Relaxed structures: K0.5Ag0.5TaO3/SrSnO3 on CaSnO3(001)

Each layer is strained to the substrate's lattice, and an alloy is one ordered cell. In a superlattice, the layers' middles were held while the interfaces relaxed.

Bulk SrSnO3, strained in its (001) plane, started from a⁻a⁻c⁺ tilts (SrSnO3), relaxed in r2SCAN:
{"group": "Pnma", "cell": {"a": 5.593, "b": 8.256, "c": 5.593}, "sites": [["O", "4c", 0.0093, 0.25, 0.0548], ["O", "8d", 0.2048, 0.0293, 0.7047], ["Sn", "4a", 0, 0, 0], ["Sr", "4c", 0.0263, 0.75, 0.4956]]}

A superlattice of the two layers (6 Ag, 5 K, 72 O, 13 Sn, 13 Sr and 11 Ta atoms), relaxed in r2SCAN:
120
Lattice="5.593 0 0 0 5.593 0 0 -0.0043 48.9077" pbc="T T T"
Ta 0.012 5.583 0.006
O 0.027 0.037 1.966
Ag 0.01 2.792 1.999
O 2.756 2.77 2.019
K 2.808 5.582 1.992
Ta 0.005 0.002 3.996
O 1.414 1.376 4.012
O 4.212 1.406 3.983
Ta 2.797 2.794 3.965
O 1.385 4.188 3.986
O 4.188 4.211 3.96
O 2.806 2.802 5.974
Ag 5.591 2.798 5.972
K 2.798 5.592 5.973
O 5.586 5.584 5.973
Ta 0 0 7.963
O 1.401 1.395 7.964
O 4.195 1.398 7.963
Ta 2.796 2.796 7.963
O 1.398 4.195 7.964
O 4.192 4.198 7.963
O 0 0 9.954
K 2.797 0 9.954
Ag 0 2.797 9.954
O 2.797 2.797 9.954
Ta 0 0 11.945
O 1.401 1.395 11.944
O 4.195 1.398 11.945
Ta 2.796 2.796 11.945
O 1.398 4.195 11.945
O 4.192 4.198 11.945
O 0 0 13.936
K 2.796 0 13.936
Ag 0 2.796 13.936
O 2.796 2.796 13.936
Ta 0 0 15.926
O 1.388 1.408 15.927
O 4.182 1.386 15.926
Ta 2.796 2.796 15.926
O 1.411 4.207 15.926
O 4.205 4.184 15.928
O 0.001 0.001 17.921
K 2.796 0 17.889
Ag 0 2.796 17.905
O 2.795 2.796 17.921
Ta 0 0 19.92
O 4.329 1.533 19.9
Ta 2.797 2.797 19.919
O 1.264 4.06 19.901
O 4.017 4.372 19.95
O 1.574 1.222 19.955
O 2.801 2.799 21.871
O 5.589 5.589 21.871
Sr 2.796 0.001 21.973
Ag 5.591 2.799 22.039
Sn 0 0 23.97
O 3.867 1.071 23.992
O 1.1 1.696 23.965
Sn 2.796 2.796 23.97
O 4.49 3.898 23.98
O 1.725 4.522 23.991
Sr 0.001 2.795 26.039
O 0.005 0.004 26.052
Sr 2.796 -0.001 26.06
O 2.79 2.792 26.052
Sn 0 -0.001 28.129
O 1.715 1.08 28.141
O 4.512 1.714 28.126
Sn 2.796 2.795 28.129
O 1.081 3.876 28.128
O 3.879 4.509 28.132
Sr 2.798 -0.002 30.208
O 5.59 -0.003 30.209
Sr 0 2.795 30.204
O 2.799 2.797 30.209
Sn 0 -0.002 32.287
O 3.877 1.079 32.288
O 1.081 1.714 32.286
Sn 2.796 2.795 32.287
O 4.512 3.876 32.288
O 1.716 4.51 32.286
O 0.002 -0.002 34.364
Sr 2.796 -0.002 34.364
Sr 0 2.794 34.364
O 2.794 2.794 34.364
Sn 0 -0.002 36.442
O 1.716 1.079 36.443
O 4.512 1.713 36.441
Sn 2.796 2.794 36.442
O 1.081 3.875 36.443
O 3.877 4.51 36.441
Sr 2.797 -0.003 38.52
O 5.591 -0.003 38.52
Sr 0 2.794 38.52
O 2.799 2.794 38.52
Sn 0.002 -0.003 40.597
O 3.879 1.077 40.602
O 1.08 1.713 40.586
Sn 2.795 2.791 40.597
O 4.509 3.876 40.616
O 1.716 4.507 40.598
O 0.031 0.012 42.676
Sr 2.789 0.003 42.673
Sr 0.002 2.79 42.678
O 2.774 2.763 42.678
O 3.881 4.505 44.709
O 1.711 1.076 44.801
O 4.515 1.703 44.758
Sn 2.802 2.789 44.754
O 1.085 3.87 44.763
Sn 0.001 5.582 44.754
Sr 0.002 2.789 46.842
O 2.853 2.828 46.819
O 5.555 5.537 46.845
Sr 2.809 5.576 46.818
O 4.04 1.158 48.755
O 1.201 1.539 48.752
O 1.576 4.4 48.754
Sn 2.808 2.781 48.897
O 4.446 3.988 48.881
